Relaxed structures from a DFT study of the Σ59 (3 3 10)[1-10] symmetric tilt grain boundary in bcc Nb

They can include metastable forms and reference structures, such as a clean host or a free molecule. Learned potentials proposed many of the starting structures, and made any amorphous part.

One form of the boundary (Nb82), relaxed in r2SCAN:
82
Lattice="4.6718 0 0 0 12.687 0 0 0 25.1651" pbc="T T T"
Nb 1.684 1.345 0.057
Nb 4.023 6.212 0.487
Nb 1.626 11.219 0.527
Nb 4.036 3.455 1.102
Nb 1.629 8.351 1.274
Nb 3.967 0.71 1.55
Nb 3.927 10.553 2.018
Nb 1.715 5.541 2.056
Nb 1.689 2.814 2.628
Nb 4.005 7.694 2.813
Nb 1.521 0.082 2.988
Nb 1.608 9.918 3.505
Nb 4.118 4.938 3.606
Nb 3.897 2.221 4.188
Nb 1.72 7.15 4.39
Nb 3.731 12.195 4.403
Nb 4.071 9.4 5.047
Nb 2.032 4.334 5.203
Nb 1.169 1.348 5.83
Nb 1.27 11.382 5.83
Nb 3.905 6.658 5.99
Nb 2.193 8.92 6.662
Nb 0.213 3.874 6.757
Nb 3.339 11.821 7.237
Nb 3.092 1.906 7.55
Nb 1.108 6.48 7.607
Nb 0.282 9.452 8.151
Nb 2.982 4.581 8.401
Nb 0.78 12.379 8.665
Nb 3.1 7.305 9.138
Nb 0.656 2.399 9.197
Nb 2.902 10.111 9.657
Nb 0.707 5.111 9.996
Nb 3.016 0.227 10.136
Nb 0.652 7.91 10.642
Nb 3.016 2.987 10.763
Nb 0.634 10.714 11.15
Nb 3.012 5.782 11.514
Nb 0.673 0.825 11.621
Nb 2.973 8.586 12.133
Nb 0.713 3.648 12.312
Nb 2.987 11.342 12.64
Nb 3.046 1.468 13.11
Nb 0.648 6.475 13.07
Nb 0.635 9.232 13.685
Nb 3.043 4.336 13.856
Nb 0.704 11.977 14.132
Nb 0.745 2.134 14.601
Nb 2.957 7.146 14.639
Nb 2.983 9.873 15.211
Nb 0.667 4.993 15.396
Nb 3.15 12.605 15.571
Nb 3.063 2.769 16.087
Nb 0.554 7.749 16.188
Nb 0.775 10.466 16.771
Nb 0.941 0.492 16.986
Nb 2.952 5.537 16.973
Nb 0.601 3.287 17.629
Nb 2.64 8.353 17.786
Nb 3.402 1.305 18.412
Nb 3.503 11.339 18.412
Nb 0.767 6.029 18.573
Nb 2.478 3.767 19.245
Nb 4.459 8.813 19.34
Nb 1.333 0.867 19.819
Nb 1.58 10.781 20.133
Nb 3.564 6.207 20.189
Nb 4.39 3.235 20.733
Nb 1.69 8.106 20.983
Nb 3.892 0.308 21.248
Nb 1.572 5.382 21.721
Nb 4.016 10.288 21.779
Nb 1.77 2.576 22.239
Nb 3.964 7.576 22.578
Nb 1.656 12.46 22.719
Nb 4.02 4.778 23.224
Nb 1.655 9.7 23.345
Nb 4.038 1.973 23.733
Nb 1.66 6.905 24.096
Nb 3.999 11.862 24.204
Nb 1.698 4.101 24.715
Nb 3.959 9.039 24.894

One form of the boundary (Nb84), relaxed in r2SCAN:
84
Lattice="4.6718 0 0 0 12.687 0 0 0 25.7674" pbc="T T T"
Nb 1.813 1.387 0.16
Nb 4.124 6.335 0.393
Nb 1.853 11.222 0.824
Nb 4.089 3.564 1.038
Nb 1.808 8.427 1.374
Nb 4.187 0.722 1.646
Nb 1.763 5.68 1.947
Nb 4.191 10.567 2.332
Nb 1.808 2.918 2.542
Nb 4.127 7.772 2.883
Nb 1.875 0.079 3.155
Nb 4.076 5.038 3.474
Nb 1.886 9.947 3.841
Nb 4.254 2.333 4.036
Nb 1.66 7.195 4.407
Nb 4.164 12.192 4.647
Nb 1.811 4.502 5.142
Nb 4.442 9.329 5.421
Nb 2.027 1.771 5.467
Nb 3.664 6.36 5.943
Nb 1.568 11.631 6.186
Nb 4.52 1.177 6.932
Nb 4.608 3.795 6.888
Nb 2.551 8.836 6.93
Nb 0.766 6.638 7.601
Nb 3.438 11.452 7.774
Nb 2.434 1.786 8.321
Nb 2.678 4.554 8.549
Nb 0.62 9.425 8.502
Nb 2.929 7.213 9.263
Nb 0.75 12.205 9.263
Nb 0.341 2.399 9.746
Nb 2.997 9.958 10.066
Nb 0.508 5.102 10.151
Nb 2.899 0.141 10.725
Nb 0.586 7.792 10.833
Nb 2.804 2.981 11.213
Nb 0.59 10.613 11.56
Nb 2.871 5.704 11.707
Nb 0.494 0.808 12.202
Nb 2.928 8.453 12.385
Nb 0.517 3.614 12.719
Nb 2.859 11.3 13.044
Nb 0.548 6.352 13.277
Nb 2.819 1.465 13.708
Nb 0.582 9.123 13.921
Nb 2.864 4.26 14.258
Nb 0.484 11.966 14.53
Nb 2.909 7.007 14.831
Nb 0.481 2.12 15.215
Nb 2.864 9.769 15.426
Nb 0.545 4.915 15.767
Nb 2.797 12.608 16.039
Nb 0.596 7.649 16.358
Nb 2.786 2.74 16.725
Nb 0.418 10.354 16.919
Nb 3.012 5.492 17.291
Nb 0.508 0.495 17.531
Nb 2.861 8.185 18.026
Nb 0.23 3.358 18.305
Nb 2.645 10.916 18.35
Nb 1.007 6.327 18.826
Nb 3.103 1.056 19.07
Nb 2.12 3.851 19.814
Nb 0.064 8.892 19.771
Nb 0.152 11.51 19.815
Nb 3.906 6.049 20.485
Nb 1.233 1.235 20.658
Nb 2.238 10.901 21.205
Nb 4.052 3.262 21.386
Nb 1.993 8.133 21.433
Nb 3.922 0.482 22.146
Nb 1.743 5.474 22.146
Nb 4.331 10.288 22.63
Nb 1.675 2.729 22.95
Nb 4.164 7.585 23.035
Nb 1.773 12.546 23.608
Nb 4.085 4.895 23.717
Nb 1.867 9.706 24.097
Nb 4.081 2.074 24.444
Nb 1.801 6.983 24.591
Nb 4.178 11.879 25.086
Nb 1.744 4.234 25.268
Nb 4.155 9.073 25.602

One form of the boundary (Nb84), relaxed in r2SCAN:
84
Lattice="4.6718 0 0 0 12.687 0 0 0 25.7673" pbc="T T T"
Nb 1.853 1.465 0.065
Nb 4.124 6.352 0.496
Nb 1.813 11.3 0.729
Nb 4.155 3.614 1.054
Nb 1.744 8.453 1.388
Nb 4.178 0.808 1.571
Nb 1.801 5.704 2.066
Nb 4.082 10.613 2.212
Nb 1.867 2.981 2.559
Nb 4.086 7.792 2.94
Nb 1.773 0.141 3.048
Nb 4.164 5.102 3.622
Nb 1.675 9.958 3.707
Nb 4.331 2.399 4.027
Nb 1.743 7.213 4.51
Nb 3.922 12.205 4.51
Nb 1.993 4.554 5.224
Nb 4.052 9.425 5.271
Nb 2.238 1.786 5.452
Nb 1.234 11.452 5.999
Nb 3.906 6.638 6.172
Nb 0.152 1.177 6.841
Nb 2.121 8.836 6.843
Nb 0.064 3.795 6.885
Nb 3.103 11.631 7.586
Nb 1.007 6.36 7.83
Nb 2.645 1.771 8.306
Nb 0.23 9.329 8.351
Nb 2.861 4.502 8.631
Nb 0.508 12.192 9.126
Nb 3.012 7.195 9.365
Nb 0.418 2.333 9.737
Nb 2.786 9.947 9.932
Nb 0.596 5.038 10.299
Nb 2.797 0.079 10.617
Nb 0.545 7.772 10.89
Nb 2.864 2.918 11.231
Nb 0.481 10.567 11.441
Nb 2.909 5.68 11.825
Nb 0.484 0.722 12.127
Nb 2.864 8.427 12.399
Nb 0.582 3.564 12.735
Nb 2.819 11.223 12.948
Nb 0.548 6.335 13.38
Nb 2.859 1.387 13.613
Nb 0.517 9.073 13.938
Nb 2.928 4.234 14.272
Nb 0.494 11.879 14.454
Nb 2.87 6.983 14.95
Nb 0.59 2.074 15.096
Nb 2.804 9.706 15.443
Nb 0.586 4.895 15.823
Nb 2.899 12.546 15.932
Nb 0.508 7.585 16.506
Nb 2.997 2.729 16.59
Nb 0.341 10.288 16.91
Nb 0.749 0.482 17.394
Nb 2.929 5.474 17.394
Nb 2.678 8.133 18.107
Nb 0.62 3.262 18.155
Nb 2.434 10.901 18.335
Nb 3.438 1.235 18.882
Nb 0.766 6.049 19.055
Nb 2.551 3.851 19.727
Nb 4.52 11.51 19.725
Nb 4.608 8.892 19.769
Nb 1.568 1.056 20.47
Nb 3.664 6.327 20.714
Nb 4.441 3.358 21.235
Nb 2.027 10.916 21.19
Nb 1.811 8.185 21.514
Nb 4.164 0.495 22.009
Nb 1.66 5.492 22.249
Nb 4.254 10.354 22.621
Nb 1.886 2.74 22.816
Nb 4.076 7.649 23.183
Nb 1.875 12.608 23.501
Nb 4.127 4.915 23.773
Nb 1.808 9.769 24.114
Nb 4.191 2.12 24.325
Nb 1.763 7.007 24.709
Nb 4.187 11.965 25.01
Nb 1.808 4.26 25.282
Nb 4.09 9.123 25.619

One form of the boundary (Nb88), relaxed in r2SCAN:
88
Lattice="4.6718 0 0 0 12.687 0 0 0 27.1673" pbc="T T T"
Nb 2.336 12.123 0.325
Nb 0 4.462 0.616
Nb 2.336 9.365 0.803
Nb 0 1.621 1.354
Nb 2.336 6.598 1.439
Nb 0 11.523 1.785
Nb 2.336 3.767 2.145
Nb 0 8.72 2.347
Nb 2.336 0.997 2.836
Nb 0 5.902 2.985
Nb 2.336 10.859 3.281
Nb 0 3.081 3.75
Nb 2.336 8.013 3.891
Nb 0 0.343 4.322
Nb 2.336 5.225 4.416
Nb 0 10.159 4.728
Nb 2.336 2.523 5.44
Nb 0 7.334 5.477
Nb 2.336 12.347 5.739
Nb 0 4.493 5.991
Nb 2.336 9.375 6.145
Nb 2.336 6.475 6.805
Nb 0 1.879 6.926
Nb 0 11.674 7.069
Nb 0 5.69 8.246
Nb 0 8.604 8.263
Nb 2.336 10.571 8.319
Nb 2.336 0.79 8.37
Nb 2.336 3.593 8.472
Nb 2.336 6.375 9.627
Nb 0 11.295 9.716
Nb 0 1.386 9.835
Nb 0 4.094 10.398
Nb 2.336 9.066 10.416
Nb 0 6.97 11.03
Nb 2.336 11.958 11.025
Nb 2.336 2.082 11.268
Nb 2.336 4.786 11.923
Nb 0 9.746 11.921
Nb 0 12.618 12.447
Nb 2.336 7.558 12.63
Nb 0 2.679 12.852
Nb 2.336 10.413 13.418
Nb 0 5.407 13.475
Nb 2.336 0.564 13.909
Nb 0 8.225 14.2
Nb 2.336 3.322 14.387
Nb 0 11.066 14.938
Nb 2.336 6.089 15.022
Nb 0 1.164 15.368
Nb 2.336 8.92 15.729
Nb 0 3.967 15.931
Nb 2.336 11.69 16.42
Nb 0 6.785 16.569
Nb 2.336 1.828 16.864
Nb 0 9.606 17.333
Nb 2.336 4.674 17.475
Nb 0 12.344 17.905
Nb 2.336 7.462 17.999
Nb 0 2.528 18.312
Nb 2.336 10.164 19.023
Nb 0 5.353 19.061
Nb 2.336 0.34 19.323
Nb 0 8.194 19.575
Nb 2.336 3.312 19.729
Nb 2.336 6.212 20.389
Nb 0 10.808 20.509
Nb 0 1.013 20.653
Nb 0 4.083 21.847
Nb 0 6.997 21.83
Nb 2.336 2.116 21.903
Nb 2.336 11.898 21.954
Nb 2.336 9.094 22.056
Nb 2.336 6.312 23.21
Nb 0 1.392 23.3
Nb 0 11.301 23.419
Nb 2.336 3.621 23.999
Nb 0 8.593 23.982
Nb 2.336 0.73 24.609
Nb 0 5.717 24.614
Nb 2.336 10.605 24.852
Nb 0 2.941 25.505
Nb 2.336 7.901 25.506
Nb 0 0.069 26.031
Nb 2.336 5.129 26.214
Nb 0 10.008 26.436
Nb 2.336 2.274 27.002
Nb 0 7.28 27.059

One form of the boundary (Nb172), relaxed in r2SCAN:
172
Lattice="9.3435 0 0 0 12.687 0 0 0 26.4953" pbc="T T T"
Nb 3.444 12.42 0.182
Nb 8.165 12.444 0.187
Nb 5.774 4.648 0.462
Nb 1.169 4.669 0.455
Nb 3.493 9.598 0.702
Nb 8.107 9.644 0.675
Nb 1.111 1.835 1.031
Nb 5.829 1.826 1.039
Nb 8.129 6.76 1.318
Nb 3.482 6.79 1.391
Nb 1.094 11.727 1.698
Nb 5.802 11.822 1.66
Nb 3.496 4.036 1.925
Nb 8.142 4.009 1.872
Nb 1.16 8.93 1.979
Nb 5.738 9.002 2.128
Nb 3.278 1.154 2.645
Nb 8.307 1.275 2.939
Nb 1.075 6.322 3.14
Nb 5.933 6.167 3.153
Nb 3.429 11.041 3.212
Nb 8.143 11.193 3.234
Nb 5.841 3.346 3.309
Nb 1.21 3.469 3.283
Nb 7.901 8.389 3.445
Nb 3.614 8.208 3.733
Nb 5.683 0.437 3.959
Nb 3.499 5.636 4.49
Nb 1.093 9.218 4.476
Nb 5.778 10.379 4.597
Nb 8.237 4.035 4.663
Nb 3.579 2.875 4.784
Nb 1.172 11.98 4.77
Nb 8.332 6.781 5.301
Nb 1.058 1.865 5.527
Nb 6.115 2.046 5.814
Nb 1.243 4.697 6.047
Nb 5.873 4.849 6.026
Nb 8.174 9.69 5.951
Nb 3.462 9.813 5.976
Nb 8.082 12.51 6.106
Nb 3.597 12.665 6.12
Nb 5.708 7.618 6.321
Nb 1.393 7.497 6.614
Nb 8.277 2.659 7.132
Nb 3.512 2.587 7.281
Nb 1.176 10.379 7.335
Nb 5.873 10.353 7.388
Nb 3.577 5.384 7.562
Nb 8.213 5.479 7.6
Nb 1.19 0.446 7.869
Nb 5.886 0.417 7.942
Nb 3.561 8.179 8.229
Nb 8.186 8.17 8.22
Nb 1.178 3.254 8.557
Nb 5.908 3.301 8.585
Nb 3.503 11.013 8.805
Nb 8.242 10.991 8.798
Nb 1.228 6.076 9.077
Nb 5.851 6.1 9.072
Nb 8.213 1.096 9.433
Nb 3.548 1.073 9.479
Nb 5.85 8.833 9.712
Nb 1.214 8.851 9.719
Nb 8.196 3.946 10.046
Nb 3.555 3.923 10.056
Nb 1.195 11.638 10.348
Nb 5.885 11.62 10.326
Nb 3.538 6.729 10.646
Nb 8.21 6.746 10.635
Nb 1.182 1.751 10.932
Nb 5.894 1.759 10.98
Nb 8.207 9.51 11.238
Nb 3.535 9.521 11.27
Nb 1.222 4.584 11.527
Nb 5.854 4.593 11.575
Nb 3.538 12.285 11.872
Nb 8.21 12.302 11.861
Nb 1.213 7.41 12.182
Nb 5.867 7.392 12.16
Nb 3.525 2.398 12.461
Nb 8.227 2.42 12.451
Nb 1.178 10.198 12.796
Nb 5.886 10.179 12.789
Nb 8.22 5.27 13.029
Nb 3.541 5.248 13.075
Nb 1.179 0.243 13.435
Nb 5.899 0.267 13.43
Nb 3.57 8.039 13.709
Nb 8.174 8.018 13.702
Nb 1.236 3.043 13.923
Nb 5.85 3.089 13.95
Nb 3.515 10.861 14.287
Nb 8.232 10.852 14.278
Nb 1.214 5.927 14.565
Nb 5.862 5.897 14.638
Nb 3.541 0.865 14.908
Nb 8.249 0.96 14.945
Nb 1.202 8.678 15.12
Nb 8.184 3.757 15.226
Nb 5.848 8.651 15.172
Nb 3.606 3.685 15.376
Nb 6.065 11.533 15.893
Nb 1.036 11.412 16.186
Nb 8.269 6.365 16.387
Nb 3.411 6.52 16.401
Nb 1.201 1.495 16.481
Nb 5.915 1.646 16.46
Nb 8.134 9.218 16.531
Nb 3.502 9.341 16.556
Nb 1.443 4.298 16.693
Nb 5.73 4.479 16.98
Nb 3.66 12.25 17.207
Nb 8.251 3.469 17.724
Nb 5.844 7.051 17.737
Nb 3.566 2.308 17.845
Nb 1.106 8.652 17.91
Nb 8.171 0.707 18.018
Nb 5.764 9.812 18.032
Nb 1.011 5.906 18.548
Nb 8.285 10.822 18.775
Nb 3.229 10.641 19.062
Nb 5.881 2.874 19.224
Nb 1.169 2.997 19.199
Nb 3.471 7.838 19.274
Nb 8.1 7.99 19.295
Nb 5.746 0.022 19.368
Nb 1.261 0.177 19.354
Nb 3.635 5.069 19.569
Nb 7.95 5.19 19.862
Nb 1.066 10.028 20.379
Nb 5.831 10.1 20.529
Nb 3.47 2.334 20.636
Nb 8.168 2.308 20.583
Nb 1.131 7.208 20.848
Nb 5.766 7.303 20.81
Nb 8.153 12.241 21.117
Nb 3.457 12.27 21.19
Nb 1.157 4.517 21.468
Nb 5.783 4.508 21.477
Nb 3.435 9.387 21.833
Nb 8.165 9.433 21.805
Nb 1.102 1.696 22.046
Nb 5.841 1.674 22.053
Nb 3.493 6.587 22.32
Nb 8.116 6.611 22.325
Nb 1.13 11.591 22.68
Nb 5.796 11.614 22.727
Nb 8.13 3.836 22.966
Nb 3.494 3.854 22.959
Nb 1.147 8.741 23.294
Nb 5.788 8.764 23.304
Nb 8.148 1.049 23.596
Nb 3.459 1.067 23.573
Nb 1.134 5.941 23.883
Nb 5.805 5.958 23.894
Nb 3.449 10.928 24.228
Nb 8.161 10.936 24.18
Nb 1.137 3.177 24.485
Nb 5.808 3.166 24.517
Nb 3.489 8.094 24.823
Nb 8.121 8.103 24.775
Nb 1.133 0.385 25.109
Nb 5.806 0.403 25.12
Nb 3.477 5.295 25.407
Nb 8.13 5.277 25.429
Nb 1.117 10.267 25.699
Nb 5.819 10.289 25.709
Nb 3.458 2.508 26.036
Nb 8.165 2.489 26.043
Nb 1.124 7.417 26.276
Nb 5.802 7.439 26.322

One form of the boundary (Nb168), relaxed in r2SCAN:
168
Lattice="9.3435 0 0 0 12.687 0 0 0 25.9416" pbc="T T T"
Nb 1.156 4.209 0.294
Nb 5.847 4.171 0.335
Nb 3.476 9.198 0.4
Nb 8.202 9.202 0.372
Nb 1.158 1.399 0.93
Nb 5.844 1.382 0.953
Nb 8.187 6.347 1.094
Nb 3.494 6.36 1.078
Nb 5.851 11.339 1.362
Nb 1.156 11.354 1.377
Nb 3.496 3.53 1.841
Nb 8.18 3.503 1.89
Nb 5.859 8.545 1.899
Nb 1.154 8.552 1.921
Nb 3.501 0.749 2.468
Nb 8.176 0.78 2.496
Nb 1.168 5.679 2.63
Nb 5.841 5.678 2.628
Nb 3.501 10.669 2.881
Nb 8.181 10.735 2.854
Nb 1.144 2.833 3.403
Nb 5.865 2.831 3.402
Nb 8.185 7.839 3.375
Nb 3.498 7.865 3.383
Nb 1.127 0.145 3.984
Nb 5.882 0.135 3.983
Nb 8.181 5.034 4.144
Nb 3.505 5.074 4.095
Nb 1.153 10.055 4.328
Nb 5.856 10.051 4.319
Nb 3.508 2.257 4.892
Nb 1.119 7.187 4.91
Nb 5.887 7.188 4.895
Nb 8.177 2.35 5.306
Nb 3.507 12.161 5.454
Nb 8.177 12.273 5.532
Nb 1.13 4.431 5.633
Nb 5.886 4.439 5.636
Nb 3.506 9.43 5.727
Nb 8.177 9.383 5.651
Nb 3.507 6.638 6.393
Nb 1.337 1.378 6.696
Nb 5.676 1.378 6.698
Nb 8.179 5.983 6.86
Nb 1.103 11.279 6.949
Nb 5.91 11.275 6.947
Nb 3.507 3.937 7.06
Nb 0.686 8.439 7.185
Nb 6.326 8.436 7.182
Nb 0.594 3.518 7.992
Nb 6.412 3.516 8
Nb 3.51 8.813 8.2
Nb 8.177 0.999 8.291
Nb 8.178 10.688 8.367
Nb 3.51 11.622 8.376
Nb 1.425 6.268 8.49
Nb 5.59 6.267 8.49
Nb 3.509 1.629 8.707
Nb 3.511 4.36 9.571
Nb 8.179 4.565 9.575
Nb 1.152 9.409 9.569
Nb 5.863 9.412 9.574
Nb 8.177 7.37 9.792
Nb 1.132 12.233 9.763
Nb 5.882 12.234 9.775
Nb 1.116 2.191 10.285
Nb 5.9 2.191 10.304
Nb 3.507 7.207 10.306
Nb 1.139 5.035 11.012
Nb 5.876 5.032 11.024
Nb 8.179 9.985 11.021
Nb 3.507 10.099 10.975
Nb 8.18 0.079 11.26
Nb 3.506 0.151 11.321
Nb 1.149 7.802 11.75
Nb 5.862 7.795 11.76
Nb 3.506 2.82 11.874
Nb 8.182 2.826 11.879
Nb 1.192 10.66 12.399
Nb 5.824 10.658 12.411
Nb 3.502 5.647 12.517
Nb 8.18 5.685 12.481
Nb 1.151 0.726 12.788
Nb 5.861 0.726 12.824
Nb 1.141 3.485 13.343
Nb 3.496 8.516 13.306
Nb 8.188 8.478 13.265
Nb 5.868 3.489 13.371
Nb 3.499 11.305 13.923
Nb 8.185 11.288 13.901
Nb 5.85 6.327 14.049
Nb 1.156 6.34 14.065
Nb 3.492 1.348 14.333
Nb 8.188 1.333 14.347
Nb 5.847 9.157 14.812
Nb 3.485 4.142 14.869
Nb 8.19 4.135 14.892
Nb 1.163 9.184 14.861
Nb 5.843 11.938 15.438
Nb 1.168 11.907 15.466
Nb 3.503 7.009 15.598
Nb 8.175 7.008 15.601
Nb 1.162 1.952 15.825
Nb 5.842 2.018 15.852
Nb 1.159 4.848 16.346
Nb 5.845 4.822 16.354
Nb 3.478 9.856 16.373
Nb 8.2 9.854 16.374
Nb 8.216 12.542 16.955
Nb 3.462 12.552 16.954
Nb 5.839 7.613 17.066
Nb 1.163 7.653 17.115
Nb 3.488 2.636 17.29
Nb 8.191 2.632 17.299
Nb 3.456 5.499 17.866
Nb 8.225 5.501 17.88
Nb 5.836 10.43 17.863
Nb 1.167 10.337 18.277
Nb 5.837 0.526 18.424
Nb 1.166 0.414 18.503
Nb 1.167 3.304 18.622
Nb 3.457 8.248 18.606
Nb 8.213 8.256 18.604
Nb 5.838 3.257 18.698
Nb 5.837 6.049 19.364
Nb 3.668 11.309 19.669
Nb 8.007 11.309 19.667
Nb 1.165 6.704 19.831
Nb 3.433 1.412 19.917
Nb 8.241 1.408 19.92
Nb 5.836 8.75 20.031
Nb 8.658 4.248 20.156
Nb 3.017 4.251 20.153
Nb 2.932 9.171 20.971
Nb 8.749 9.169 20.963
Nb 5.833 3.874 21.171
Nb 5.833 1.065 21.347
Nb 1.165 1.999 21.337
Nb 1.167 11.688 21.262
Nb 3.754 6.42 21.461
Nb 7.919 6.419 21.461
Nb 5.835 11.058 21.678
Nb 3.48 3.275 22.545
Nb 8.191 3.278 22.539
Nb 1.164 8.122 22.546
Nb 5.833 8.327 22.542
Nb 3.462 0.453 22.746
Nb 8.212 0.454 22.734
Nb 1.166 5.317 22.763
Nb 5.836 5.48 23.276
Nb 3.443 10.496 23.275
Nb 8.227 10.496 23.256
Nb 5.837 2.589 23.946
Nb 1.165 2.702 23.992
Nb 3.467 7.655 23.994
Nb 8.205 7.652 23.983
Nb 1.164 12.608 24.23
Nb 5.837 12.537 24.291
Nb 3.481 4.892 24.731
Nb 8.194 4.885 24.721
Nb 5.838 9.867 24.844
Nb 1.162 9.861 24.85
Nb 3.519 2.029 25.382
Nb 8.152 2.027 25.37
Nb 1.164 7.002 25.452
Nb 5.841 7.04 25.488
Nb 3.482 11.961 25.795
Nb 8.192 11.961 25.759

The cleaved cell (Nb82), relaxed in r2SCAN:
82
Lattice="4.6718 0 0 0 12.687 0 0 0 38.1651" pbc="T T F"
Nb 2.957 8.625 7.062
Nb 0.626 3.642 7.276
Nb 2.945 11.334 7.402
Nb 0.62 6.543 7.78
Nb 2.95 1.611 7.963
Nb 0.615 9.417 8.289
Nb 2.957 4.453 8.525
Nb 0.612 12.185 8.757
Nb 2.955 7.293 9.224
Nb 0.622 2.326 9.422
Nb 2.942 10.075 9.767
Nb 0.622 5.123 10.011
Nb 2.953 0.172 10.225
Nb 0.613 7.931 10.749
Nb 2.967 2.991 10.922
Nb 0.603 10.741 11.278
Nb 2.96 5.843 11.612
Nb 0.639 0.884 11.769
Nb 2.942 8.664 12.272
Nb 0.651 3.759 12.463
Nb 2.945 11.44 12.733
Nb 3.009 1.551 13.244
Nb 0.62 6.563 13.167
Nb 0.605 9.295 13.8
Nb 2.995 4.411 13.992
Nb 0.668 12.038 14.247
Nb 0.705 2.197 14.733
Nb 2.928 7.201 14.747
Nb 2.949 9.925 15.319
Nb 0.63 5.059 15.512
Nb 3.11 12.666 15.683
Nb 3.024 2.831 16.227
Nb 0.525 7.812 16.309
Nb 0.737 10.518 16.893
Nb 0.903 0.539 17.109
Nb 2.93 5.595 17.095
Nb 0.57 3.328 17.774
Nb 2.604 8.408 17.908
Nb 3.367 1.327 18.536
Nb 3.476 11.374 18.542
Nb 0.763 6.071 18.691
Nb 2.463 3.789 19.373
Nb 4.438 8.849 19.451
Nb 1.294 0.904 19.948
Nb 3.54 6.243 20.289
Nb 1.546 10.831 20.265
Nb 4.399 3.282 20.849
Nb 1.678 8.179 21.089
Nb 3.86 0.362 21.39
Nb 1.559 5.451 21.813
Nb 4.004 10.349 21.911
Nb 1.752 2.626 22.367
Nb 3.956 7.657 22.688
Nb 1.636 12.513 22.885
Nb 4.004 4.836 23.314
Nb 1.662 9.772 23.491
Nb 4.009 2.016 23.844
Nb 1.657 7.002 24.177
Nb 4.012 11.917 24.383
Nb 1.674 4.176 24.809
Nb 3.99 9.148 25.049
Nb 1.663 1.407 25.384
Nb 4.027 6.355 25.683
Nb 1.68 11.289 25.896
Nb 4.013 3.5 26.309
Nb 1.672 8.44 26.577
Nb 4.012 0.682 26.865
Nb 1.692 5.597 27.209
Nb 4.019 10.554 27.425
Nb 1.681 2.786 27.859
Nb 4.022 7.732 28.159
Nb 1.687 0.017 28.387
Nb 4.028 4.929 28.701
Nb 1.687 9.916 28.953
Nb 4.021 2.12 29.361
Nb 1.691 7.048 29.626
Nb 4.026 12.044 29.865
Nb 1.693 4.185 30.151
Nb 4.027 9.165 30.383
Nb 1.695 1.281 30.746
Nb 4.035 6.251 30.863
Nb 1.691 11.283 31.103

The cleaved cell (Nb82, net moment 0.7 μB), relaxed in r2SCAN:
82
Lattice="4.6718 0 0 0 12.687 0 0 0 38.1651" pbc="T T F"
Nb 0.634 3.755 6.889
Nb 2.965 11.329 7.149
Nb 0.634 6.415 7.308
Nb 2.963 1.588 7.577
Nb 0.625 9.267 7.923
Nb 2.97 4.486 8.146
Nb 0.623 12.141 8.358
Nb 2.965 7.237 8.724
Nb 0.634 2.342 9
Nb 2.955 10.029 9.345
Nb 0.637 5.138 9.641
Nb 2.962 0.151 9.799
Nb 0.624 7.891 10.239
Nb 2.981 2.976 10.527
Nb 0.612 10.691 10.827
Nb 2.977 5.811 11.197
Nb 0.648 0.841 11.354
Nb 2.956 8.618 11.795
Nb 0.667 3.716 12.055
Nb 2.952 11.408 12.327
Nb 0.637 6.561 12.732
Nb 3.018 1.528 12.824
Nb 0.616 9.271 13.347
Nb 3.011 4.395 13.561
Nb 0.678 12.01 13.814
Nb 0.719 2.179 14.318
Nb 2.941 7.19 14.325
Nb 2.963 9.898 14.882
Nb 0.646 5.039 15.096
Nb 3.126 12.637 15.255
Nb 3.041 2.81 15.808
Nb 0.536 7.788 15.863
Nb 0.748 10.504 16.457
Nb 0.909 0.534 16.676
Nb 2.947 5.576 16.672
Nb 0.587 3.31 17.349
Nb 2.605 8.394 17.464
Nb 3.372 1.299 18.113
Nb 3.493 11.35 18.119
Nb 0.779 6.044 18.266
Nb 2.487 3.764 18.946
Nb 4.442 8.822 19.016
Nb 1.291 0.875 19.518
Nb 1.559 10.799 19.843
Nb 3.56 6.215 19.871
Nb 4.427 3.267 20.418
Nb 1.686 8.148 20.649
Nb 3.864 0.339 20.958
Nb 1.58 5.43 21.398
Nb 4.018 10.321 21.477
Nb 1.777 2.61 21.934
Nb 3.972 7.629 22.253
Nb 1.651 12.499 22.439
Nb 4.027 4.822 22.908
Nb 1.682 9.754 23.048
Nb 4.029 2.01 23.426
Nb 1.679 6.967 23.769
Nb 4.028 11.911 23.938
Nb 1.694 4.151 24.395
Nb 4.01 9.132 24.598
Nb 1.679 1.393 24.94
Nb 4.049 6.319 25.274
Nb 1.699 11.304 25.483
Nb 4.033 3.516 25.91
Nb 1.694 8.474 26.101
Nb 4.03 0.724 26.432
Nb 1.713 5.616 26.86
Nb 4.039 10.597 26.959
Nb 1.703 2.802 27.454
Nb 4.043 7.766 27.634
Nb 1.706 0.055 27.957
Nb 4.046 4.967 28.381
Nb 1.708 9.976 28.514
Nb 4.042 2.188 28.967
Nb 1.712 7.171 29.167
Nb 4.048 12.14 29.442
Nb 1.711 4.242 29.751
Nb 4.048 9.371 30.012
Nb 1.707 1.355 30.33
Nb 4.05 6.621 30.508
Nb 1.711 11.371 30.83
Nb 1.716 8.664 31.276
